Relaxed structures: F-43m SiC(110) on R-3m Bi2Te3(0001)

5 cells of SiC(110) on 4 of Bi2Te3(0001), with [001] along [1-210]; the film is strained by +1.0% and −1.1% in the plane and −0.1% along its normal. The learned potential PET-MAD placed the film on the substrate, for up to three pairs of terminations. DFT then relaxed up to 6 Å on each side of the interface, with the rest of the substrate held and the rest of the film rigid, and the same atoms of each slab alone.

The strained slab of F-43m SiC(110) alone (60 C and 60 Si atoms), relaxed in r2SCAN+rVV10:
120
Lattice="4.3932 0 0 0 15.2184 0 0 0 30.24" pbc="T T F"
C 3.449 1.406 6.687
C 3.449 4.45 6.688
C 3.449 7.494 6.688
C 3.449 10.537 6.688
C 3.449 13.581 6.688
Si 4.313 2.928 6.917
Si 4.313 5.972 6.917
Si 4.313 9.015 6.917
Si 4.313 12.059 6.917
Si 4.313 15.103 6.917
Si 2.325 1.407 8.153
C 1.247 2.929 8.194
Si 2.325 4.451 8.153
C 1.247 5.972 8.194
Si 2.325 7.494 8.153
C 1.247 9.016 8.194
Si 2.325 10.538 8.153
C 1.247 12.06 8.195
Si 2.325 13.582 8.153
C 1.247 15.104 8.194
C 3.406 1.407 9.742
C 3.406 4.451 9.742
C 3.406 7.494 9.742
C 3.406 10.538 9.742
C 3.406 13.582 9.742
Si 0.116 2.929 9.758
Si 0.116 5.972 9.758
Si 0.116 9.016 9.758
Si 0.116 12.06 9.758
Si 0.116 15.104 9.758
Si 2.324 1.407 11.276
C 1.222 2.929 11.28
Si 2.324 4.45 11.276
C 1.222 5.972 11.28
Si 2.324 7.494 11.276
C 1.222 9.016 11.28
Si 2.324 10.538 11.276
C 1.222 12.06 11.28
Si 2.324 13.582 11.276
C 1.222 15.103 11.281
C 3.415 1.406 12.816
Si 0.123 2.928 12.816
C 3.415 4.45 12.816
Si 0.123 5.972 12.816
C 3.415 7.494 12.816
Si 0.123 9.016 12.816
C 3.415 10.537 12.816
Si 0.123 12.059 12.816
C 3.415 13.581 12.816
Si 0.123 15.103 12.816
Si 2.32 1.406 14.353
C 1.218 2.928 14.353
Si 2.32 4.45 14.353
C 1.218 5.972 14.353
Si 2.32 7.494 14.353
C 1.218 9.015 14.353
Si 2.32 10.537 14.353
C 1.218 12.059 14.353
Si 2.32 13.581 14.353
C 1.218 15.103 14.353
C 3.415 1.406 15.889
Si 0.123 2.928 15.889
C 3.415 4.45 15.889
Si 0.123 5.972 15.889
C 3.415 7.494 15.889
Si 0.123 9.016 15.889
C 3.415 10.537 15.889
Si 0.123 12.059 15.889
C 3.415 13.581 15.889
Si 0.123 15.103 15.889
Si 2.32 1.406 17.425
C 1.218 2.928 17.425
Si 2.32 4.45 17.425
C 1.218 5.972 17.425
Si 2.32 7.494 17.425
C 1.218 9.015 17.425
Si 2.32 10.537 17.425
C 1.218 12.059 17.425
Si 2.32 13.581 17.425
C 1.218 15.103 17.425
C 3.418 1.406 18.956
Si 0.126 2.928 18.96
C 3.418 4.449 18.956
Si 0.126 5.971 18.96
C 3.418 7.493 18.956
Si 0.126 9.015 18.96
C 3.418 10.537 18.956
Si 0.126 12.059 18.96
C 3.418 13.58 18.956
Si 0.126 15.102 18.96
Si 2.317 1.405 20.47
C 1.214 2.927 20.498
Si 2.317 4.449 20.47
C 1.214 5.971 20.498
Si 2.317 7.493 20.47
C 1.214 9.015 20.498
Si 2.317 10.536 20.47
C 1.214 12.058 20.498
Si 2.317 13.58 20.47
C 1.214 15.102 20.498
C 3.441 1.405 22.038
C 3.441 4.449 22.038
C 3.441 7.492 22.038
C 3.441 10.536 22.038
C 3.441 13.58 22.038
Si 0.124 2.926 22.076
Si 0.124 5.97 22.076
Si 0.124 9.014 22.076
Si 0.124 12.057 22.076
Si 0.124 15.101 22.076
Si 2.095 1.406 23.298
Si 2.095 4.45 23.298
Si 2.095 7.493 23.298
Si 2.095 10.537 23.298
Si 2.095 13.581 23.298
C 1.255 2.926 23.541
C 1.255 5.97 23.541
C 1.255 9.014 23.541
C 1.255 12.057 23.541
C 1.255 15.101 23.541
